Relaxed point defects in Sc6TeO12 (R-3)

Each is one defect in a periodic cell, named by the atoms that it adds and removes. Nearby atoms may have rearranged, and its site needn't be the most stable one. Unless it was free, the lattice is the bulk crystal's, which may come from another functional.

Te in place of one O atom (O71Sc36Te7, charge +3, atomic moments summing to 0.7 μB), loosely relaxed in r2SCAN:
114
Lattice="0 -10.6845 -2.9118 -9.2531 -5.3423 2.9118 -9.2531 0 -8.7354" pbc="T T T"
O -10.794 -10.32 -10.699
O -12.899 -11.96 -9.379
O -8.528 -7.178 -9.263
Sc -14.906 -11.383 -9.141
Sc -10.62 -6.916 -9.008
Sc -10.069 -3.293 -9.01
Te -10.478 -9.926 -8.759
Te -13.859 -8.024 -8.733
Sc -7.646 -8.965 -8.644
O -16.664 -10.927 -8.186
O -7.296 -10.905 -8.213
O -11.958 -2.883 -8.227
O -10.433 -12.362 -8.132
O -17.381 -14.792 -7.789
O -15.484 -7.765 -7.742
O -6.186 -7.663 -7.747
O -12.847 -6.746 -7.705
O -8.695 -1.502 -7.745
Sc -12.395 -11.342 -7.624
O -13.388 -9.493 -7.582
O -14.426 -11.847 -6.968
O -12.274 -13.396 -6.912
O -10.244 -6.683 -6.889
O -7.644 -5.666 -6.854
O -9.811 -3.884 -6.943
O -14.891 -14.597 -6.799
O -8.167 -9.075 -6.553
O -8.397 -12.446 -6.418
O -17.364 -9.158 -6.377
O -13.126 -4.434 -6.391
O -6.551 -2.465 -6.4
O -10.992 -10.375 -6.301
Sc -11.658 -3.117 -6.162
Sc -16.368 -10.98 -6.068
Sc -7.073 -10.925 -6.091
Sc -15.198 -4.395 -6.077
Sc -10.347 -12.394 -5.955
Sc -6.022 -4.395 -6.008
Te -9.25 -5.364 -5.871
Te -13.842 -13.307 -5.809
Sc -9.978 -8.562 -5.782
Sc -3.773 -9.987 -5.604
Sc -16.029 -7.739 -5.628
Sc -6.783 -7.686 -5.635
Sc -12.581 -6.27 -5.594
Sc -8.402 -1.991 -5.628
Sc -13.059 -9.793 -5.387
O -5.751 -9.504 -5.35
O -14.644 -6.269 -5.278
O -5.399 -6.251 -5.291
O -15.033 -9.581 -5.238
O -11.917 -8.147 -5.179
O -12.874 -11.941 -4.855
O -10.87 -5.039 -4.876
O -8.209 -4.108 -4.86
O -13.179 -14.76 -4.804
O -8.726 -6.885 -4.809
O -7.686 -10.818 -4.025
O -5.183 -1.137 -3.952
O -10.23 -11.921 -3.931
O -5.689 -3.908 -3.917
O -9.799 -9.084 -3.822
O -3.836 -9.749 -3.479
O -6.544 -7.79 -3.506
O -3.491 -6.429 -3.494
O -13.144 -9.672 -3.36
O -12.72 -6.415 -3.437
Sc -10.053 -14.014 -3.15
Sc -5.944 -9.693 -3.199
Sc -2.489 -8.235 -3.184
Sc -14.692 -6.071 -3.16
Sc -5.45 -6.013 -3.147
Sc -11.721 -8.24 -3.04
Te -9.214 -10.668 -2.89
Te -4.632 -2.649 -2.906
Sc -6.782 -13.134 -2.736
Sc -12.565 -11.603 -2.685
Sc -3.375 -11.645 -2.717
Sc -8.407 -7.37 -2.667
Sc -11.342 -5.064 -2.67
Sc -2.166 -4.993 -2.739
Sc -7.848 -3.653 -2.723
O -5.458 -11.593 -2.462
O -11.953 -13.523 -2.384
O -1.134 -6.835 -2.396
O -7.341 -5.575 -2.391
O -9.978 -3.58 -2.395
O -10.362 -6.847 -2.347
O -8.621 -12.192 -1.923
O -10.836 -10.419 -1.9
O -8.168 -9.439 -1.862
O -4.06 -4.175 -1.898
O -6.235 -2.395 -1.895
O -3.618 -1.385 -1.885
O -9.762 -14.468 -1.052
O -5.58 -9.288 -1.059
O -3.007 -8.135 -1.066
O -12.258 -8.261 -0.985
O -5.191 -6.5 -1.03
O -1.023 -1.21 -1.048
O -6.579 -13.18 -0.605
O -8.472 -7.1 -0.555
O -1.91 -5.086 -0.589
O -8.108 -3.829 -0.59
O -11.132 -5.104 -0.546
Sc -7.069 -5.659 -0.272
Sc -10.55 -7.032 -0.224
Sc -8.468 -12.718 0.192
Sc -7.935 -8.958 0.23
Sc -3.83 -4.693 0.181
O -10.013 -8.902 0.54
O -5.757 -4.227 0.534
O -7.59 -5.649 1.833
Te -9.169 -5.337 2.809

Te in place of one O atom (O71Sc36Te7, charge +1, atomic moments summing to 0.7 μB), loosely relaxed in r2SCAN:
114
Lattice="0 -10.6845 -2.9118 -9.2531 -5.3423 2.9118 -9.2531 0 -8.7354" pbc="T T T"
O -12.867 -11.98 -9.392
O -8.479 -7.124 -9.291
Sc -14.84 -11.353 -9.103
Sc -10.593 -6.954 -9.016
Sc -10.086 -3.328 -9.032
Sc -7.635 -8.95 -8.657
Te -10.27 -9.662 -8.641
O -16.619 -10.905 -8.187
O -7.229 -10.87 -8.18
O -10.427 -12.525 -8.065
O -17.324 -14.792 -7.842
Sc -12.208 -11.273 -7.715
O -13.373 -9.508 -7.655
O -15.486 -7.779 -7.722
O -6.2 -7.653 -7.747
O -12.882 -6.738 -7.702
O -8.713 -1.48 -7.728
O -9.845 -3.926 -6.978
O -12.279 -13.362 -6.868
O -14.338 -11.763 -6.906
O -10.253 -6.668 -6.883
O -7.648 -5.656 -6.852
O -14.882 -14.561 -6.816
O -8.134 -9.077 -6.489
O -8.385 -12.423 -6.396
O -17.371 -9.145 -6.385
O -13.137 -4.444 -6.388
O -6.571 -2.434 -6.383
Sc -11.655 -3.129 -6.153
Sc -16.352 -10.955 -6.07
Sc -7.063 -10.9 -6.079
O -11.148 -10.528 -6.078
Sc -15.229 -4.39 -6.073
Sc -10.357 -12.455 -5.951
Sc -6.05 -4.371 -6.003
Sc -10.043 -8.629 -5.895
Te -9.258 -5.36 -5.867
Te -13.84 -13.289 -5.791
Sc -3.778 -9.992 -5.612
Sc -16.058 -7.712 -5.616
Sc -6.803 -7.673 -5.631
Sc -12.596 -6.289 -5.606
Sc -8.441 -1.883 -5.611
Sc -13.087 -9.875 -5.391
O -5.742 -9.484 -5.352
O -14.656 -6.257 -5.266
O -5.431 -6.223 -5.26
O -15.056 -9.547 -5.224
O -11.958 -8.181 -5.21
O -10.889 -5.049 -4.872
O -8.223 -4.085 -4.873
O -13.194 -14.794 -4.823
O -8.739 -6.882 -4.81
O -12.949 -12.009 -4.704
O -7.663 -10.83 -4.009
O -10.18 -11.992 -3.907
O -9.815 -9.123 -3.876
O -5.704 -3.889 -3.908
O -5.156 -1.128 -3.936
O -3.882 -9.747 -3.505
O -6.55 -7.786 -3.499
O -3.504 -6.45 -3.486
O -13.162 -9.684 -3.356
O -12.717 -6.444 -3.449
Sc -10.053 -14.041 -3.154
Sc -5.943 -9.689 -3.194
Sc -2.464 -8.305 -3.158
Sc -14.678 -6.055 -3.155
Sc -11.719 -8.277 -3.078
Sc -5.457 -6.008 -3.134
Te -9.217 -10.674 -2.906
Te -4.619 -2.648 -2.903
Sc -6.767 -13.098 -2.718
Sc -12.592 -11.623 -2.652
Sc -3.334 -11.629 -2.711
Sc -8.414 -7.365 -2.687
Sc -11.347 -5.09 -2.675
Sc -2.166 -5.039 -2.733
Sc -7.834 -3.637 -2.735
O -11.944 -13.548 -2.37
O -5.443 -11.572 -2.439
O -10.371 -6.877 -2.36
O -1.117 -6.852 -2.418
O -7.362 -5.562 -2.401
O -9.959 -3.637 -2.397
O -1.638 -10.327 -2.158
O -8.577 -12.148 -1.891
O -10.849 -10.433 -1.918
O -8.205 -9.417 -1.877
O -4.07 -4.187 -1.907
O -6.212 -2.384 -1.88
O -3.587 -1.397 -1.885
O -9.699 -14.448 -1.1
O -5.635 -9.267 -1.062
O -3.111 -8.04 -1.145
O -0.947 -1.277 -1.109
O -12.263 -8.277 -1.002
O -5.26 -6.468 -1.012
O -6.532 -13.146 -0.586
O -8.471 -7.099 -0.572
O -11.137 -5.13 -0.553
O -1.938 -5.1 -0.609
O -8.092 -3.796 -0.599
Sc -7.096 -5.634 -0.261
Sc -10.549 -7.064 -0.236
Te -4.626 -8.007 -0.015
Sc -8.438 -12.706 0.194
Sc -7.918 -8.954 0.216
Sc -3.834 -4.694 0.187
O -10.007 -8.943 0.507
O -5.768 -4.211 0.542
O -2.711 -2.892 0.491
O -7.605 -5.667 1.837
Te -9.209 -5.332 2.808

Te in place of one O atom (O71Sc36Te7, charge +5, atomic moments summing to 0.9 μB), loosely relaxed in r2SCAN:
114
Lattice="0 -10.6845 -2.9118 -9.2531 -5.3423 2.9118 -9.2531 0 -8.7354" pbc="T T T"
O -10.855 -10.37 -10.642
O -12.829 -11.817 -9.318
O -8.515 -7.205 -9.22
Sc -14.832 -11.411 -8.99
Sc -10.619 -6.91 -8.985
Sc -10.1 -3.25 -8.969
Sc -11.784 -10.308 -8.791
Sc -7.451 -8.837 -8.839
Te -13.904 -7.98 -8.708
O -10.359 -12.087 -8.275
O -7.449 -10.935 -8.29
O -16.675 -10.925 -8.172
O -12.016 -2.854 -8.206
O -17.432 -14.791 -7.768
O -8.698 -1.532 -7.826
O -15.526 -7.758 -7.744
O -6.109 -7.769 -7.679
O -12.911 -6.697 -7.704
Te -9.284 -10.519 -7.599
O -13.3 -9.466 -7.634
O -12.246 -13.523 -6.924
O -14.536 -11.9 -6.889
O -10.287 -6.842 -6.938
O -14.864 -14.636 -6.818
O -7.505 -5.65 -6.824
O -9.849 -3.663 -6.842
O -10.915 -10.278 -6.452
O -8.249 -9.234 -6.478
O -8.743 -11.946 -6.393
O -13.151 -4.391 -6.38
O -6.562 -2.513 -6.435
O -17.394 -9.166 -6.334
Sc -15.241 -4.404 -6.108
Sc -5.897 -4.437 -6.063
Sc -11.779 -2.976 -6.107
Sc -16.373 -10.945 -6.034
Te -13.801 -13.315 -5.851
Te -9.259 -5.375 -5.863
Sc -8.487 -2.347 -5.914
Sc -10.777 -12.426 -5.831
Sc -6.893 -11.1 -5.819
Sc -16.02 -7.737 -5.682
Sc -13.053 -9.904 -5.559
Sc -3.751 -9.933 -5.605
Sc -10.031 -8.382 -5.623
Sc -6.722 -7.674 -5.593
Sc -12.612 -6.26 -5.593
O -14.978 -9.553 -5.318
O -5.775 -9.548 -5.308
O -14.677 -6.257 -5.288
O -5.338 -6.296 -5.277
O -11.975 -8.184 -5.183
O -12.743 -11.994 -4.915
O -13.161 -14.754 -4.797
O -8.667 -6.971 -4.804
O -10.944 -5.118 -4.838
O -8.261 -4.038 -4.759
O -5.258 -1.198 -4.015
O -10.328 -11.885 -3.872
O -7.661 -10.922 -3.9
O -5.648 -3.961 -3.949
O -9.82 -9.117 -3.751
O -3.86 -9.726 -3.453
O -6.526 -7.801 -3.471
O -13.094 -9.765 -3.444
O -12.78 -6.451 -3.418
O -3.48 -6.446 -3.437
Sc -14.711 -6.114 -3.191
Sc -10.054 -14.011 -3.107
Sc -5.933 -9.699 -3.083
Sc -2.48 -8.262 -3.131
Sc -5.44 -6.03 -3.142
Sc -11.776 -8.264 -3.03
Te -4.644 -2.681 -2.946
Sc -3.368 -11.645 -2.793
Te -9.238 -10.687 -2.829
Sc -6.799 -13.097 -2.702
Sc -8.422 -7.399 -2.658
Sc -11.368 -5.064 -2.709
Sc -2.169 -5.004 -2.676
Sc -7.923 -3.729 -2.687
Sc -12.498 -11.609 -2.645
O -5.434 -11.622 -2.405
O -10.384 -6.853 -2.375
O -7.36 -5.571 -2.381
O -10.002 -3.5 -2.407
O -11.946 -13.532 -2.344
O -1.151 -6.841 -2.336
O -6.337 -2.35 -2.005
O -8.689 -12.25 -1.906
O -4.091 -4.147 -1.87
O -3.721 -1.352 -1.93
O -10.83 -10.429 -1.814
O -8.154 -9.465 -1.839
O -5.199 -6.516 -1.05
O -9.816 -14.446 -0.997
O -5.541 -9.311 -1.009
O -12.268 -8.265 -0.986
O -1.115 -1.196 -1.039
O -2.933 -8.318 -0.891
O -6.586 -13.172 -0.571
O -8.491 -7.117 -0.561
O -8.126 -3.82 -0.584
O -11.124 -5.091 -0.55
O -1.916 -5.079 -0.524
Sc -10.552 -7.022 -0.239
Sc -7.119 -5.649 -0.243
Sc -8.492 -12.699 0.182
Sc -3.841 -4.638 0.216
Sc -7.991 -8.982 0.256
O -5.794 -4.221 0.527
O -10.043 -8.883 0.58
O -7.683 -5.602 1.837
Te -9.271 -5.325 2.852

Te in place of one O atom (O71Sc36Te7, charge -5, atomic moments summing to 0.8 μB), loosely relaxed in r2SCAN:
114
Lattice="0 -10.6845 -2.9118 -9.2531 -5.3423 2.9118 -9.2531 0 -8.7354" pbc="T T T"
O -10.943 -10.585 -10.66
O -8.443 -7.026 -9.307
O -12.784 -11.888 -9.209
O -15.689 -13.158 -9.136
Sc -10.522 -7.011 -9.148
Sc -10.094 -3.392 -8.997
Sc -14.732 -11.349 -8.914
Te -13.785 -7.946 -8.721
Sc -11.39 -10.529 -8.603
Sc -7.848 -8.912 -8.637
O -10.069 -8.968 -8.532
O -10.364 -12.233 -8.247
O -7.557 -10.87 -8.147
O -17.655 -14.731 -7.803
O -6.22 -7.56 -7.803
O -12.9 -9.261 -7.688
O -15.386 -7.807 -7.653
O -12.825 -6.624 -7.7
O -8.677 -1.512 -7.667
O -10.104 -6.612 -6.993
O -14.447 -11.208 -6.874
O -9.972 -3.906 -6.906
O -15.273 -14.828 -6.783
O -11.842 -13.843 -6.844
O -7.628 -5.421 -6.838
O -8.202 -8.873 -6.644
Sc -10.438 -8.636 -6.605
O -11.164 -10.557 -6.48
O -8.476 -12.421 -6.289
O -17.353 -9.114 -6.313
O -13.155 -4.386 -6.281
O -6.537 -2.425 -6.26
Te -13.854 -13.303 -5.97
Sc -10.542 -12.489 -6.012
Sc -16.282 -10.898 -6.026
Sc -7.298 -10.762 -6.028
Sc -15.234 -4.421 -5.967
Sc -5.885 -4.383 -6.011
Sc -11.722 -2.979 -6.021
Te -9.261 -5.323 -5.838
Sc -3.981 -10.07 -5.645
Sc -13.092 -10.041 -5.65
Sc -6.806 -7.625 -5.636
Sc -12.669 -6.288 -5.556
Sc -16.037 -7.716 -5.52
Sc -8.436 -1.971 -5.538
O -12.083 -8.183 -5.36
O -5.341 -6.29 -5.371
O -14.675 -6.282 -5.252
O -14.989 -9.424 -5.18
O -5.938 -9.422 -5.187
O -12.741 -12.047 -4.876
O -13.331 -14.794 -4.84
O -10.88 -5.386 -4.846
O -8.559 -3.924 -4.766
O -8.393 -6.549 -4.702
Te -9.462 -9.011 -4.225
O -6.043 -4.156 -3.967
O -10.188 -12.194 -3.877
O -7.456 -11.276 -3.774
O -5.465 -0.726 -3.791
O -3.935 -9.772 -3.473
O -3.538 -6.499 -3.474
O -13.062 -9.739 -3.418
O -6.425 -7.713 -3.384
O -12.85 -6.432 -3.363
Sc -2.56 -8.285 -3.226
Sc -10.124 -14.202 -3.146
Sc -6.056 -9.702 -3.051
Sc -11.825 -8.147 -3.064
Sc -5.451 -5.962 -3.133
Sc -14.828 -5.926 -2.985
Te -4.689 -2.673 -3.011
Sc -12.552 -11.696 -2.756
Sc -2.189 -4.989 -2.793
Sc -6.726 -13.117 -2.705
Sc -3.398 -11.66 -2.732
Te -9.163 -11.056 -2.689
Sc -11.42 -4.983 -2.735
Sc -7.868 -3.663 -2.696
Sc -8.288 -7.271 -2.514
O -1.088 -6.926 -2.453
O -12.061 -13.627 -2.418
O -10.319 -6.771 -2.37
O -5.383 -11.622 -2.299
O -9.929 -3.71 -2.3
O -7.296 -5.542 -2.206
O -4.055 -4.259 -1.958
O -3.642 -1.404 -1.878
O -8.605 -12.641 -1.777
O -10.897 -10.838 -1.814
O -7.87 -9.296 -1.77
O -6.193 -2.635 -1.818
O -10.055 -14.743 -1.107
O -11.819 -8.499 -1.053
O -3.028 -8.064 -1.148
O -5.217 -6.464 -0.961
O -0.98 -1.393 -1.041
O -5.415 -9.325 -0.941
O -11.314 -5.207 -0.579
O -1.926 -5.129 -0.62
O -8.115 -3.868 -0.482
O -8.479 -7.047 -0.428
Sc -10.568 -7.102 -0.266
Sc -7.081 -5.597 -0.153
Te -0.068 -0.07 -0.017
Sc -3.804 -4.655 0.182
Sc -8.365 -12.679 0.28
Sc -7.884 -8.931 0.256
O -7.405 -10.882 0.501
O -2.766 -2.896 0.512
O -9.915 -9.011 0.567
O -5.736 -4.228 0.616
O -7.662 -5.625 1.938

Te in place of one Sc atom (O72Sc35Te7, charge +3), loosely relaxed in r2SCAN:
114
Lattice="0 -10.6845 -2.9118 -9.2531 -5.3423 2.9118 -9.2531 0 -8.7354" pbc="T T T"
O -10.879 -10.44 -10.62
O -12.783 -11.841 -9.289
O -8.509 -7.112 -9.263
Sc -14.744 -11.36 -8.971
Sc -10.611 -7.043 -9.022
Sc -10.09 -3.342 -8.967
Te -13.862 -8.016 -8.727
Sc -11.458 -10.471 -8.615
Sc -7.814 -8.946 -8.589
O -10.417 -12.23 -8.177
O -16.623 -10.891 -8.175
O -11.989 -2.889 -8.194
O -7.341 -10.853 -8.101
O -10.116 -8.929 -8.047
O -17.546 -14.755 -7.683
O -13.24 -9.543 -7.706
O -15.449 -7.759 -7.686
O -6.225 -7.802 -7.671
O -12.798 -6.769 -7.7
O -8.699 -1.509 -7.682
O -12.308 -13.629 -6.881
O -9.904 -3.961 -6.884
O -14.996 -14.586 -6.833
O -14.46 -11.802 -6.792
O -10.119 -6.819 -6.755
O -7.636 -5.575 -6.824
O -17.377 -9.113 -6.375
O -13.122 -4.438 -6.369
O -6.546 -2.427 -6.363
O -8.514 -12.424 -6.348
O -11.029 -10.44 -6.291
O -8.286 -9.072 -6.309
Te -10.129 -8.753 -6.097
Sc -15.214 -4.379 -6.063
Sc -5.933 -4.35 -6.056
Sc -11.741 -2.98 -6.074
Sc -10.576 -12.491 -6.037
Sc -7.031 -11.088 -5.994
Sc -16.412 -10.932 -6.047
Te -13.887 -13.377 -5.83
Te -9.21 -5.335 -5.76
Sc -13.173 -10.131 -5.64
Sc -3.819 -10.018 -5.616
Sc -16.059 -7.688 -5.596
Sc -12.619 -6.259 -5.599
Sc -8.422 -1.947 -5.57
Sc -6.727 -7.664 -5.55
O -11.833 -8.234 -5.408
O -15.031 -9.531 -5.288
O -5.811 -9.545 -5.31
O -14.654 -6.237 -5.256
O -5.367 -6.225 -5.295
O -13.311 -14.917 -4.847
O -12.821 -12.116 -4.837
O -10.86 -5.163 -4.807
O -8.261 -4.009 -4.789
O -8.551 -6.767 -4.702
O -9.861 -9.144 -4.136
O -7.647 -10.931 -3.953
O -5.623 -3.922 -3.955
O -10.267 -11.958 -3.944
O -5.179 -1.16 -3.942
O -13.093 -9.748 -3.561
O -3.87 -9.764 -3.486
O -12.748 -6.559 -3.485
O -3.452 -6.43 -3.51
O -6.461 -7.769 -3.438
Sc -2.498 -8.286 -3.176
Sc -10.102 -14.065 -3.138
Sc -5.937 -9.708 -3.135
Sc -11.711 -8.328 -3.075
Sc -14.7 -6.009 -3.12
Sc -5.403 -5.972 -3.121
Te -9.232 -10.702 -2.94
Te -4.614 -2.678 -2.911
Sc -6.784 -13.068 -2.679
Sc -3.341 -11.652 -2.713
Sc -12.542 -11.624 -2.717
Sc -11.401 -5.12 -2.687
Sc -2.139 -5.031 -2.701
Sc -7.939 -3.619 -2.665
Sc -8.354 -7.273 -2.644
O -11.995 -13.562 -2.397
O -5.42 -11.589 -2.363
O -10.357 -6.925 -2.366
O -1.146 -6.878 -2.372
O -10.039 -3.627 -2.375
O -7.29 -5.511 -2.33
O -10.85 -10.314 -1.999
O -8.265 -9.373 -1.97
O -8.673 -12.165 -1.874
O -4.057 -4.199 -1.892
O -6.247 -2.367 -1.926
O -3.618 -1.413 -1.888
O -9.857 -14.521 -1.025
O -5.657 -9.274 -0.998
O -12.255 -8.291 -1.01
O -3.016 -8.28 -1.038
O -5.166 -6.48 -0.993
O -1.025 -1.27 -1.021
O -11.179 -5.155 -0.561
O -1.907 -5.146 -0.553
O -6.554 -13.144 -0.541
O -8.455 -7.079 -0.529
O -8.129 -3.782 -0.542
Sc -10.544 -7.066 -0.22
Sc -7.085 -5.606 -0.208
Te -0.018 -0.007 -0.001
Sc -8.442 -12.674 0.222
Sc -7.918 -8.955 0.226
Sc -3.809 -4.685 0.215
O -10.007 -8.936 0.545
O -5.759 -4.193 0.554
O -7.645 -5.598 1.921

Te in place of one Sc atom (O72Sc35Te7, charge +1), loosely relaxed in r2SCAN:
114
Lattice="0 -10.6845 -2.9118 -9.2531 -5.3423 2.9118 -9.2531 0 -8.7354" pbc="T T T"
O -10.854 -10.436 -10.622
O -12.754 -11.806 -9.292
O -8.472 -7.109 -9.282
Sc -14.719 -11.358 -8.966
Sc -10.569 -7.023 -8.995
Sc -10.089 -3.33 -8.967
Te -13.87 -8.019 -8.732
Sc -11.419 -10.411 -8.575
Sc -7.84 -8.977 -8.566
O -10.406 -12.191 -8.167
O -16.606 -10.89 -8.186
O -7.346 -10.904 -8.18
O -10.018 -8.927 -8.158
O -11.978 -2.879 -8.184
O -17.495 -14.757 -7.717
O -13.25 -9.531 -7.704
O -15.472 -7.786 -7.702
O -6.225 -7.782 -7.684
O -12.867 -6.742 -7.712
O -8.654 -1.49 -7.71
O -12.286 -13.601 -6.858
O -10.306 -6.425 -6.943
O -7.651 -5.556 -6.865
O -14.945 -14.6 -6.828
O -14.464 -11.826 -6.825
O -9.811 -3.737 -6.813
O -8.495 -12.444 -6.37
O -8.132 -9.211 -6.367
O -17.383 -9.13 -6.372
O -13.115 -4.408 -6.366
O -6.536 -2.463 -6.377
O -11.064 -10.438 -6.314
Sc -16.378 -10.949 -6.054
Te -10.079 -8.748 -6.075
Sc -15.204 -4.388 -6.062
Sc -11.729 -2.942 -6.054
Sc -10.559 -12.45 -6.035
Sc -7.06 -11.048 -6.033
Sc -5.966 -4.388 -6.04
Te -13.876 -13.356 -5.817
Te -9.246 -5.297 -5.832
Sc -13.114 -10.048 -5.592
Sc -3.792 -10.017 -5.595
Sc -16.034 -7.72 -5.598
Sc -6.757 -7.732 -5.572
Sc -12.571 -6.269 -5.607
Sc -8.442 -2.005 -5.607
O -15.022 -9.554 -5.277
O -5.764 -9.576 -5.28
O -12.081 -8.243 -5.292
O -5.403 -6.271 -5.275
O -14.656 -6.246 -5.274
O -13.286 -14.868 -4.802
O -12.841 -12.09 -4.807
O -8.615 -6.799 -4.799
O -10.847 -5.093 -4.792
O -8.219 -4.057 -4.794
O -5.199 -1.175 -3.956
O -10.251 -11.974 -3.937
O -7.653 -10.934 -3.935
O -9.87 -9.198 -3.934
O -5.645 -3.942 -3.933
O -13.127 -9.778 -3.454
O -3.852 -9.766 -3.462
O -6.528 -7.813 -3.455
O -12.753 -6.473 -3.464
O -3.498 -6.471 -3.46
Sc -10.085 -14.044 -3.14
Sc -5.944 -9.74 -3.138
Sc -11.774 -8.293 -3.124
Sc -2.481 -8.29 -3.147
Sc -14.72 -6.023 -3.147
Sc -5.454 -6.015 -3.133
Te -9.247 -10.715 -2.897
Te -4.623 -2.68 -2.914
Sc -6.774 -13.08 -2.685
Sc -12.561 -11.64 -2.679
Sc -3.315 -11.64 -2.702
Sc -8.415 -7.331 -2.677
Sc -11.403 -5.079 -2.685
Sc -2.158 -5.047 -2.697
Sc -7.928 -3.628 -2.684
O -11.979 -13.568 -2.369
O -5.398 -11.611 -2.369
O -10.389 -6.909 -2.373
O -1.127 -6.878 -2.37
O -7.345 -5.55 -2.361
O -10.025 -3.606 -2.372
O -8.651 -12.212 -1.876
O -10.855 -10.465 -1.887
O -8.249 -9.423 -1.891
O -4.056 -4.187 -1.883
O -6.24 -2.391 -1.909
O -3.612 -1.413 -1.892
O -9.848 -14.519 -1.029
O -5.624 -9.292 -1.022
O -12.272 -8.285 -1.023
O -3.006 -8.264 -1.021
O -5.216 -6.515 -1.027
O -1.019 -1.266 -1.027
O -8.477 -7.092 -0.551
O -11.155 -5.144 -0.554
O -1.913 -5.117 -0.577
O -8.119 -3.798 -0.554
O -6.525 -13.146 -0.545
Sc -10.564 -7.07 -0.233
Sc -7.098 -5.625 -0.232
Sc -8.42 -12.683 0.227
Sc -7.935 -8.962 0.227
Sc -3.796 -4.671 0.228
O -10.021 -8.931 0.541
O -5.756 -4.212 0.542
O -7.648 -5.586 1.877
Te -9.252 -5.344 2.9

Te in place of one Sc atom (O72Sc35Te7, charge +2, atomic moments summing to 0.9 μB), loosely relaxed in r2SCAN:
114
Lattice="0 -10.6845 -2.9118 -9.2531 -5.3423 2.9118 -9.2531 0 -8.7354" pbc="T T T"
O -10.869 -10.438 -10.615
O -12.765 -11.821 -9.288
O -8.482 -7.107 -9.273
Sc -14.728 -11.352 -8.966
Sc -10.589 -7.034 -9.012
Sc -10.093 -3.335 -8.968
Te -13.869 -8.014 -8.729
Sc -11.432 -10.441 -8.584
Sc -7.823 -8.96 -8.577
O -10.409 -12.214 -8.172
O -16.609 -10.887 -8.177
O -11.99 -2.883 -8.193
O -7.339 -10.883 -8.145
O -10.06 -8.918 -8.095
O -17.526 -14.75 -7.698
O -13.247 -9.537 -7.71
O -15.462 -7.768 -7.693
O -6.22 -7.794 -7.675
O -12.835 -6.755 -7.705
O -8.673 -1.493 -7.692
O -12.299 -13.615 -6.873
O -10.229 -6.601 -6.873
O -9.86 -3.838 -6.853
O -14.973 -14.589 -6.832
O -14.455 -11.807 -6.805
O -7.64 -5.561 -6.843
O -8.506 -12.434 -6.358
O -8.195 -9.154 -6.35
O -17.381 -9.119 -6.372
O -13.117 -4.425 -6.369
O -6.538 -2.446 -6.369
O -11.042 -10.437 -6.31
Te -10.105 -8.742 -6.089
Sc -15.208 -4.382 -6.065
Sc -5.943 -4.37 -6.053
Sc -11.734 -2.96 -6.067
Sc -10.572 -12.467 -6.032
Sc -7.054 -11.062 -6.013
Sc -16.391 -10.934 -6.049
Te -13.88 -13.366 -5.823
Te -9.235 -5.315 -5.807
Sc -13.134 -10.098 -5.623
Sc -3.811 -10.024 -5.605
Sc -16.047 -7.701 -5.597
Sc -6.743 -7.701 -5.563
Sc -12.595 -6.265 -5.601
Sc -8.429 -1.978 -5.588
O -11.936 -8.246 -5.353
O -5.788 -9.56 -5.294
O -15.015 -9.536 -5.286
O -14.652 -6.24 -5.264
O -5.384 -6.249 -5.286
O -13.301 -14.9 -4.833
O -12.822 -12.108 -4.822
O -8.613 -6.808 -4.773
O -10.858 -5.129 -4.802
O -8.249 -4.04 -4.788
O -9.862 -9.194 -4.013
O -10.262 -11.973 -3.931
O -7.649 -10.938 -3.94
O -5.633 -3.929 -3.95
O -5.188 -1.161 -3.943
O -13.106 -9.766 -3.515
O -3.863 -9.765 -3.473
O -6.498 -7.787 -3.451
O -12.747 -6.532 -3.474
O -3.477 -6.455 -3.482
Sc -2.489 -8.29 -3.16
Sc -10.098 -14.058 -3.14
Sc -5.944 -9.723 -3.136
Sc -11.729 -8.326 -3.091
Sc -14.704 -6.016 -3.131
Sc -5.429 -5.987 -3.128
Te -9.241 -10.708 -2.917
Te -0.011 -10.685 -2.915
Te -4.62 -2.677 -2.913
Sc -6.785 -13.066 -2.682
Sc -12.549 -11.635 -2.695
Sc -3.33 -11.644 -2.704
Sc -8.384 -7.308 -2.663
Sc -11.403 -5.109 -2.687
Sc -2.15 -5.039 -2.699
Sc -7.94 -3.623 -2.674
O -11.993 -13.569 -2.383
O -5.41 -11.596 -2.363
O -10.37 -6.921 -2.369
O -1.133 -6.875 -2.373
O -7.324 -5.532 -2.351
O -10.038 -3.619 -2.374
O -8.661 -12.184 -1.865
O -10.856 -10.389 -1.931
O -8.252 -9.402 -1.922
O -4.063 -4.197 -1.891
O -6.246 -2.381 -1.917
O -3.618 -1.414 -1.884
O -9.858 -14.525 -1.031
O -5.645 -9.276 -1.012
O -12.262 -8.286 -1.014
O -3.015 -8.265 -1.032
O -5.192 -6.49 -1.009
O -1.017 -1.27 -1.024
O -11.171 -5.153 -0.559
O -1.91 -5.132 -0.56
O -6.534 -13.142 -0.539
O -8.466 -7.084 -0.542
O -8.127 -3.789 -0.548
Sc -10.551 -7.069 -0.224
Sc -7.094 -5.612 -0.222
Sc -8.425 -12.675 0.23
Sc -7.922 -8.955 0.226
Sc -3.806 -4.68 0.219
O -10.013 -8.935 0.543
O -5.761 -4.197 0.547
O -7.647 -5.589 1.901
